Relaxed structures: I-43m Pd16S7(110) on Pm-3m HoMg(110)

2 cells of Pd16S7(110) on 6 of HoMg(110), with [001] along [1-12]; the film is strained by +2.9% and +2.9% in the plane and −3.0% along its normal. The learned potential PET-MAD placed the film on the substrate, for up to three pairs of terminations. DFT then relaxed up to 6 Å on each side of the interface, with the rest of the substrate held and the rest of the film rigid, and the same atoms of each slab alone.

The interface (30 Ho, 30 Mg, 64 Pd and 28 S atoms), relaxed in r2SCAN+rVV10:
152
Lattice="7.5273 5.3226 0 -7.5273 10.6453 0 0 0 38.4" pbc="T T F"
Mg 1.88 2.651 7.541
Mg -1.883 7.974 7.541
Mg 1.88 7.974 7.541
Mg 5.644 7.974 7.541
Mg -1.883 13.297 7.541
Mg 1.88 13.297 7.541
Ho -0.001 5.312 7.697
Ho 3.763 5.312 7.697
Ho -3.764 10.634 7.697
Ho -0.001 10.634 7.697
Ho 3.763 10.634 7.697
Ho -0.001 15.957 7.697
Ho -0.005 2.66 10.224
Ho 3.759 2.66 10.224
Ho -3.769 7.982 10.224
Ho -0.005 7.982 10.224
Ho 3.759 7.982 10.224
Ho -0.005 13.305 10.224
Mg -1.882 5.323 10.31
Mg 1.882 5.323 10.31
Mg 5.645 5.323 10.31
Mg -5.646 10.645 10.31
Mg -1.882 10.645 10.31
Mg 1.882 10.645 10.31
Ho 0 0 12.953
Mg -1.882 2.661 12.953
Mg 1.882 2.661 12.953
Ho -3.764 5.323 12.953
Ho 0 5.323 12.953
Ho 3.764 5.323 12.953
Mg -5.646 7.984 12.953
Mg -1.882 7.984 12.953
Mg 1.882 7.984 12.953
Ho -3.764 10.645 12.953
Ho 0 10.645 12.953
Mg -1.882 13.307 12.953
Ho 0.035 2.693 15.447
Mg 1.913 5.363 15.546
Ho -3.754 7.945 15.515
Ho 3.737 8.011 15.495
Ho 3.736 2.673 15.579
Mg -1.787 5.333 15.594
Mg 5.699 5.384 15.689
Ho -0.025 8.021 15.726
Mg -5.751 10.608 15.745
Mg -1.894 10.633 15.721
Mg 1.779 10.677 15.709
Ho -0.153 13.311 15.831
Mg -1.642 2.485 18.005
Mg 1.747 2.417 18.075
Mg 1.959 13.16 18.133
Mg 2.001 8.021 18.236
Ho 3.905 10.377 18.168
Ho 0.384 5.391 18.346
Ho 3.843 5.465 18.343
Mg -2.103 7.786 18.357
Ho -3.861 10.454 18.379
Mg -2.263 13.317 18.493
Ho 0.09 10.546 18.863
Ho -0.036 15.922 19.676
Pd -0.019 13.062 19.789
Pd -0.08 3.227 19.928
Pd -0.027 7.851 19.855
Pd 2.767 3.737 19.967
Pd -1.613 5.555 20.093
Pd -4.254 6.666 20.123
S 4.88 8.72 20.151
S -2.162 11.417 20.195
Pd 2.23 6.428 20.371
Pd -5.303 9.195 20.421
Pd 5.046 6.51 20.706
Pd 2.717 9.214 20.732
Pd -2.494 9.162 20.78
Pd -4.431 11.784 20.844
S 5.055 4.194 20.91
S 0.635 9.872 21.341
S 0.966 1.718 21.446
S -2.521 7.064 21.739
Pd 1.295 11.987 22.035
Pd -0.404 14.481 22.109
Pd 1.36 3.992 22.193
Pd -0.306 6.585 22.272
Pd -1.66 3.782 22.377
Pd -1.59 11.827 22.463
S 1.872 6.149 22.734
Pd 3.912 3.007 22.79
S -5.735 8.831 22.769
Pd -0.647 1.162 22.989
Pd -3.781 5.579 22.99
Pd -0.763 9.211 23.035
Pd 3.699 7.608 23.055
Pd -3.807 10.249 23.09
S -4.638 12.283 24.388
S -0.941 4.244 24.474
S 5.208 6.075 24.535
S 2.749 9.492 24.517
Pd 0.909 10.928 24.537
S -0.911 12.317 24.529
Pd 0.931 2.904 24.56
Pd 2.857 5.013 24.551
Pd -1.605 6.455 24.61
Pd 1.099 7.554 24.584
Pd -4.737 7.692 24.57
S -2.337 8.7 24.628
Pd -6.468 10.175 24.566
Pd -1.619 14.503 24.566
Pd 3.729 7.535 25.936
Pd -3.798 10.196 25.936
Pd -0.612 1.133 26.084
Pd 3.759 2.923 26.084
Pd -3.768 5.585 26.084
Pd -0.612 9.117 26.084
S 1.692 6.108 26.395
S -5.835 8.77 26.395
Pd -1.631 3.753 26.578
Pd -1.631 11.737 26.578
Pd 1.261 3.945 27.091
Pd -0.489 6.42 27.099
Pd 1.261 11.928 27.091
Pd -0.489 14.404 27.099
S 0.895 1.744 27.659
S 4.84 4.148 27.654
S -2.687 6.809 27.654
S 0.895 9.727 27.659
Pd 5.032 6.356 28.097
Pd -2.495 9.018 28.097
Pd 3.04 9.167 28.095
Pd -4.488 11.829 28.095
Pd 2.319 6.546 28.53
Pd -5.208 9.207 28.53
S 5.176 8.572 28.683
S -2.351 11.234 28.683
Pd 0.029 0.3 29.203
Pd 3.192 3.806 29.196
Pd -4.335 6.467 29.196
Pd 0.029 8.284 29.203
Pd -0.209 3.05 29.54
Pd -1.823 5.328 29.548
Pd -0.209 11.034 29.54
Pd -1.823 13.312 29.548
Pd 0.769 5.452 30.566
Pd 4.636 5.612 30.645
Pd -2.891 8.274 30.645
Pd 2.218 9.042 30.647
Pd -5.309 11.704 30.647
Pd 0.769 13.436 30.566
S 1.666 3.293 30.819
S 2.696 6.814 30.826
S -0.966 7.016 30.827
S -4.831 9.475 30.826
S 1.666 11.277 30.819
S -0.966 15 30.827

The strained slab of I-43m Pd16S7(110) alone (64 Pd and 28 S atoms), relaxed in r2SCAN+rVV10:
92
Lattice="7.5273 5.3226 0 -7.5273 10.6453 0 0 0 24" pbc="T T F"
Pd 0.123 3.485 6.57
S 5.295 8.36 6.564
Pd -1.964 5.324 6.662
Pd -0.095 11.038 6.688
Pd 3.004 3.797 6.76
Pd -4.535 6.451 6.826
Pd 0.015 8.174 6.838
S -2.386 11.405 6.753
Pd 2.174 6.444 7.208
Pd -5.189 9.127 7.242
Pd 3.227 9.03 7.45
Pd 4.952 6.289 7.533
Pd -2.488 9.225 7.471
Pd -4.522 11.827 7.462
S 0.911 1.817 7.948
S -2.635 7.026 7.941
S 4.858 4.123 7.972
S 1.156 9.744 7.984
Pd -0.497 14.391 8.574
Pd -0.462 6.357 8.707
Pd 1.306 11.966 8.842
Pd -1.678 3.623 8.949
Pd 1.368 3.913 8.866
Pd -1.666 11.751 8.978
S -5.849 8.844 9.313
S 1.731 6.113 9.351
Pd -0.651 1.129 9.488
Pd -3.63 5.604 9.515
Pd -0.516 9.183 9.518
Pd 3.839 2.856 9.574
Pd 3.662 7.427 9.668
Pd -3.924 10.22 9.658
S -0.964 4.216 11.027
S 5.284 5.942 11.097
Pd 1.061 7.519 11.12
Pd -4.674 7.703 11.108
S -2.234 8.677 11.072
S 2.876 9.467 11.072
Pd -6.487 10.193 11.123
S -4.737 12.116 11.135
S -0.877 12.167 11.063
Pd -1.526 14.368 11.132
Pd 0.879 2.842 11.193
Pd 2.848 5.005 11.157
Pd -1.571 6.436 11.17
Pd 0.971 10.813 11.204
Pd 3.734 7.514 12.511
Pd -3.793 10.176 12.511
Pd -0.607 1.113 12.658
Pd 3.764 2.903 12.658
Pd -3.763 5.564 12.658
Pd -0.607 9.097 12.658
S 1.697 6.088 12.969
S -5.83 8.749 12.969
Pd -1.625 3.733 13.152
Pd -1.625 11.717 13.152
Pd 1.266 3.924 13.665
Pd -0.484 6.4 13.673
Pd 1.266 11.908 13.665
Pd -0.484 14.384 13.673
S 0.9 1.723 14.233
S 4.845 4.128 14.228
S -2.682 6.789 14.228
S 0.9 9.707 14.233
Pd 5.037 6.336 14.672
Pd -2.49 8.998 14.672
Pd 3.045 9.147 14.669
Pd -4.483 11.808 14.669
Pd 2.324 6.526 15.104
Pd -5.203 9.187 15.104
S 5.181 8.552 15.258
S -2.346 11.213 15.258
Pd 0.034 0.28 15.777
Pd 3.197 3.786 15.77
Pd -4.33 6.447 15.77
Pd 0.034 8.264 15.777
Pd -0.204 3.029 16.114
Pd -1.817 5.308 16.122
Pd -0.204 11.013 16.114
Pd -1.817 13.292 16.122
Pd 0.774 5.432 17.14
Pd 0.774 13.416 17.14
Pd 4.641 5.592 17.219
Pd -2.886 8.254 17.219
Pd 2.223 9.022 17.221
Pd -5.304 11.683 17.221
S 1.671 3.273 17.393
S 2.702 6.793 17.401
S -0.961 6.995 17.401
S -4.826 9.455 17.401
S 1.671 11.257 17.393
S -0.961 14.979 17.401

The interface (30 Ho, 30 Mg, 64 Pd and 28 S atoms), relaxed in r2SCAN+rVV10:
152
Lattice="7.5273 5.3226 0 -7.5273 10.6453 0 0 0 38.4" pbc="T T F"
Mg 1.88 2.651 7.418
Mg -1.883 7.974 7.418
Mg 1.88 7.974 7.418
Mg 5.644 7.974 7.418
Mg -1.883 13.297 7.418
Mg 1.88 13.297 7.418
Ho -0.001 5.312 7.573
Ho 3.763 5.312 7.573
Ho -3.764 10.634 7.573
Ho -0.001 10.634 7.573
Ho 3.763 10.634 7.573
Ho -0.001 15.957 7.573
Ho -0.005 2.66 10.1
Ho 3.759 2.66 10.1
Ho -3.769 7.982 10.1
Ho -0.005 7.982 10.1
Ho 3.759 7.982 10.1
Ho -0.005 13.305 10.1
Mg -1.882 5.323 10.186
Mg 1.882 5.323 10.186
Mg 5.645 5.323 10.186
Mg -5.646 10.645 10.186
Mg -1.882 10.645 10.186
Mg 1.882 10.645 10.186
Ho 0 0 12.829
Mg -1.882 2.661 12.829
Mg 1.882 2.661 12.829
Ho -3.764 5.323 12.829
Ho 0 5.323 12.829
Ho 3.764 5.323 12.829
Mg -5.646 7.984 12.829
Mg -1.882 7.984 12.829
Mg 1.882 7.984 12.829
Ho -3.764 10.645 12.829
Ho 0 10.645 12.829
Mg -1.882 13.307 12.829
Ho 3.779 2.721 15.286
Ho 0.002 2.668 15.358
Mg -1.946 5.292 15.442
Ho -3.764 7.923 15.351
Ho -0.005 7.969 15.415
Ho 3.745 7.99 15.466
Ho 0.043 13.323 15.466
Mg 1.963 5.328 15.578
Mg 1.868 10.62 15.623
Mg -1.914 10.666 15.705
Mg 5.627 5.333 15.801
Mg -5.605 10.671 15.84
Mg -2.093 13.189 17.848
Mg 1.93 2.582 17.863
Mg -1.782 2.705 18.018
Ho -0.088 5.384 18.032
Mg -1.974 8.169 17.97
Mg 1.778 7.991 18.108
Mg -5.234 8.157 18.127
Ho -3.711 5.315 18.39
Ho -0.017 10.729 18.562
Ho -0.097 15.827 18.811
Ho 3.538 5.404 18.869
Pd 3.866 2.829 19.827
S 1.736 1.463 20.109
Pd 1.328 3.833 20.141
S 1.159 6.171 20.145
Pd 3.949 8.178 20.053
S 2.013 9.521 20.067
Pd -0.999 12.988 20.136
Pd -1.651 4.889 20.171
S 5.808 6.806 20.172
Pd -3.152 7.382 20.223
S -1.316 9.11 20.196
Pd 1.752 11.855 20.297
S 1.197 14.075 20.285
Ho -3.45 10.664 20.354
Pd 4.954 4.932 21.182
Pd -0.569 7.158 21.559
Pd -0.091 15.296 21.735
Pd -0.627 2.778 21.793
Pd 2.73 6.359 21.82
Pd -0.526 10.71 21.763
Pd -4.772 8.885 21.958
S -2.728 5.799 22.216
Pd 1.706 8.951 22.348
S -2.842 13.598 22.304
Pd -5.728 11.672 22.443
Pd 4.489 8.892 22.801
Pd 2.558 3.594 22.863
Pd -2.971 11.401 22.947
Pd 2.631 11.503 22.914
S 0.399 4.104 23.332
S 4.309 6.676 23.429
S -3.087 9.191 23.444
S 0.465 12.041 23.357
Pd 6.524 6.171 23.852
Pd 0.796 6.296 23.858
Pd -0.897 8.81 23.889
Pd 0.821 14.243 23.984
Pd -2.033 6.193 24.364
Pd -2.048 14.155 24.382
S 1.283 8.467 24.535
S -6.34 11.137 24.584
Pd -1.09 3.507 24.923
Pd 3.28 5.293 24.927
Pd -4.248 7.955 24.927
Pd -1.09 11.49 24.923
Pd 3.251 9.904 25.07
Pd -4.276 12.566 25.07
Pd 0.467 5.26 26.433
Pd 5.451 6.2 26.426
Pd -2.077 8.861 26.426
Pd 0.467 13.244 26.433
Pd 0.546 1.925 26.46
S 2.34 3.843 26.492
S -1.392 6.645 26.463
Pd 2.343 7.369 26.468
S 4.738 8.44 26.48
Pd 0.546 9.909 26.46
Pd -5.184 10.03 26.468
S -2.79 11.101 26.48
S 2.34 11.827 26.492
S -1.392 14.629 26.463
Pd 3.148 9.852 27.928
Pd -4.38 12.514 27.928
Pd -1.079 3.558 28.041
Pd 3.342 5.305 28.049
Pd -4.186 7.966 28.049
Pd -1.079 11.542 28.041
S 1.17 8.448 28.254
S -6.357 11.11 28.254
Pd -2.155 6.098 28.509
Pd -2.155 14.082 28.509
Pd 6.488 6.119 28.892
Pd 0.746 6.256 28.903
Pd -1.04 8.78 28.892
Pd 0.746 14.24 28.903
S 0.51 4.079 29.666
S 4.366 6.632 29.67
S -3.162 9.293 29.67
S 0.51 12.063 29.666
Pd 2.656 3.506 30.078
Pd 4.526 8.848 30.078
Pd -3.001 11.509 30.078
Pd 2.656 11.49 30.078
Pd 1.67 8.803 30.399
Pd -5.857 11.465 30.399
S -2.676 5.739 30.746
S -2.676 13.723 30.746
Pd 2.537 6.165 30.848
Pd -4.99 8.826 30.848
Pd -0.544 2.514 30.851
Pd -0.737 7.109 30.935
Pd -0.544 10.498 30.851
Pd -0.737 15.092 30.935

The strained slab of I-43m Pd16S7(110) alone (64 Pd and 28 S atoms), relaxed in r2SCAN+rVV10:
92
Lattice="7.5273 5.3226 0 -7.5273 10.6453 0 0 0 24" pbc="T T F"
S 1.166 5.683 6.522
S 6.103 6.679 6.527
S -1.424 9.34 6.527
S 1.165 13.668 6.523
S 2.28 9.217 6.556
S -5.248 11.878 6.556
Pd 1.783 3.476 6.844
Pd 4.227 7.997 6.84
Pd -3.3 10.658 6.84
Pd 1.783 11.46 6.844
Pd 0.382 7.874 6.979
Pd -7.146 10.536 6.979
Pd 5.213 5.041 7.833
Pd -0.664 5.39 7.847
Pd -2.314 7.703 7.835
Pd -0.664 13.374 7.849
Pd -0.451 2.619 8.173
Pd 2.679 6.176 8.171
Pd -4.848 8.837 8.171
Pd -0.451 10.603 8.173
S -2.812 5.608 8.772
S -2.812 13.593 8.772
Pd 1.934 8.971 8.873
Pd -5.594 11.632 8.873
Pd 2.569 3.555 9.394
Pd 4.567 8.705 9.39
Pd -2.96 11.366 9.389
Pd 2.569 11.539 9.394
S 0.401 4.026 9.782
S 4.285 6.505 9.783
S -3.242 9.166 9.783
S 0.401 12.01 9.782
Pd 6.506 6.141 10.303
Pd 0.793 6.242 10.308
Pd -1.021 8.803 10.303
Pd 0.793 14.226 10.308
Pd -2.081 6.134 10.862
Pd -2.081 14.118 10.862
S 1.194 8.45 10.981
S -6.333 11.111 10.981
Pd -1.098 3.489 11.378
Pd 3.272 5.276 11.382
Pd -4.255 7.937 11.382
Pd -1.098 11.473 11.378
Pd 3.243 9.886 11.525
Pd -4.284 12.548 11.525
Pd 0.538 1.907 12.915
S 2.333 3.825 12.947
Pd 0.459 5.242 12.888
Pd 5.443 6.182 12.881
S -1.399 6.627 12.918
Pd 2.335 7.351 12.923
S 4.73 8.422 12.935
Pd -2.084 8.843 12.881
Pd 0.538 9.891 12.915
Pd -5.192 10.012 12.923
S -2.797 11.084 12.935
S 2.333 11.809 12.947
Pd 0.459 13.226 12.888
S -1.399 14.611 12.918
Pd 3.14 9.835 14.383
Pd -4.387 12.496 14.383
Pd -1.086 3.54 14.496
Pd 3.334 5.287 14.504
Pd -4.193 7.948 14.504
Pd -1.086 11.524 14.496
S 1.162 8.431 14.709
S -6.365 11.092 14.709
Pd -2.163 6.081 14.964
Pd -2.163 14.064 14.964
Pd 6.48 6.101 15.347
Pd -1.047 8.762 15.347
Pd 0.738 6.239 15.358
Pd 0.738 14.223 15.358
S 0.502 4.061 16.121
S 4.358 6.614 16.125
S -3.169 9.275 16.125
S 0.502 12.045 16.121
Pd 2.649 3.488 16.533
Pd 4.519 8.83 16.533
Pd -3.008 11.492 16.533
Pd 2.649 11.472 16.533
Pd 1.662 8.786 16.854
Pd -5.865 11.447 16.854
S -2.683 5.721 17.201
S -2.683 13.705 17.201
Pd -0.552 2.496 17.305
Pd 2.53 6.147 17.303
Pd -4.997 8.808 17.303
Pd -0.552 10.48 17.305
Pd -0.745 7.091 17.39
Pd -0.745 15.075 17.39
